Relaxed surfaces of BaSiC3 (P63/mmc)

Miller indices refer to the conventional cell with roughly a = 4.3 Å, c = 20.4 Å. A slab's termination, or an adsorbate's site, needn't be the most stable one. Unless it was free, the lattice is the bulk crystal's, which may come from another functional.

A (0001) slab (4 Ba, 12 C and 4 Si atoms), relaxed in r2SCAN with the first 10 atoms held:
20
Lattice="4.3029 0 0 -2.1515 3.7264 0 0 0 33.4236" pbc="T T F"
Ba 2.151 1.242 12.603
C 1.434 0 15.342
C 2.869 0 15.342
C -0.717 1.242 15.342
C 0.717 1.242 15.342
C -1.434 2.484 15.342
C 1.434 2.484 15.342
Ba 0 2.484 18.082
Si 0 0 20.433
Si 2.151 1.242 20.433
Ba 2.151 1.242 7.959
Si 0 2.484 10.25
Si 0 0 10.252
Ba 0 2.484 22.773
C 1.434 0 25.559
C 2.869 0 25.559
C -0.717 1.242 25.559
C 0.717 1.242 25.559
C -1.434 2.484 25.559
C 1.434 2.484 25.559
